Relaxed crystal structures

Mg7Au2In (I4/mmm), relaxed in r2SCAN+rVV10:
{"group": "I4/mmm", "cell": {"a": 4.54, "c": 20.878}, "sites": [["Mg", "2a", 0, 0, 0], ["Mg", "4d", 0, 0.5, 0.25], ["Mg", "8g", 0, 0.5, 0.1011], ["Au", "4e", 0, 0, 0.1717], ["In", "2b", 0, 0, 0.5]]}

Mg7Au2In (P4/mmm), relaxed in r2SCAN+rVV10:
{"group": "P4/mmm", "cell": {"a": 3.287, "c": 18.955}, "sites": [["In", "1a", 0, 0, 0], ["Mg", "2h", 0.5, 0.5, 0.1105], ["Mg", "2g", 0, 0, 0.2254], ["Au", "2h", 0.5, 0.5, 0.3086], ["Mg", "2g", 0, 0, 0.3894], ["Mg", "1d", 0.5, 0.5, 0.5]]}

Na3Ag4Sb4 (Immm), relaxed in r2SCAN+rVV10:
{"group": "Immm", "cell": {"a": 4.652, "b": 7.445, "c": 15.226}, "sites": [["Na", "2a", 0, 0, 0], ["Na", "4j", 0.5, 0, 0.3755], ["Ag", "8l", 0, 0.3062, 0.3273], ["Sb", "4h", 0, 0.1879, 0.5], ["Sb", "4i", 0, 0, 0.2206]]}

Ti2ReHg (P4/mmm), relaxed in r2SCAN+rVV10:
{"group": "P4/mmm", "cell": {"a": 3.179, "c": 6.535}, "sites": [["Ti", "2g", 0, 0, 0.2202], ["Re", "1c", 0.5, 0.5, 0], ["Hg", "1d", 0.5, 0.5, 0.5]]}

Ti2ReHg (Fm-3m), relaxed in r2SCAN+rVV10:
{"group": "Fm-3m", "cell": {"a": 6.389}, "sites": [["Ti", "8c", 0.25, 0.25, 0.25], ["Re", "4a", 0, 0, 0], ["Hg", "4b", 0.5, 0.5, 0.5]]}

BaZn3Al2 (Cmcm), relaxed in r2SCAN+rVV10:
{"group": "Cmcm", "cell": {"a": 10.742, "b": 8.3, "c": 5.439}, "sites": [["Ba", "4c", 0, 0.1613, 0.25], ["Zn", "4c", 0, 0.583, 0.25], ["Zn", "8g", 0.1858, 0.7776, 0.25], ["Al", "8e", 0.2954, 0, 0]]}

BaZn3Al2 (P6/mmm), relaxed in r2SCAN+rVV10:
{"group": "P6/mmm", "cell": {"a": 5.815, "c": 4.117}, "sites": [["Ba", "1a", 0, 0, 0], ["Al", "2c", "1/3", "2/3", 0], ["Zn", "3g", 0.5, 0, 0.5]]}

Ni4Pd5 (Immm), relaxed in r2SCAN+rVV10:
{"group": "Immm", "cell": {"a": 2.699, "b": 8.046, "c": 10.84}, "sites": [["Ni", "8l", 0, 0.3266, 0.3342], ["Pd", "2a", 0, 0, 0], ["Pd", "4g", 0, 0.331, 0], ["Pd", "4i", 0, 0, 0.3167]]}
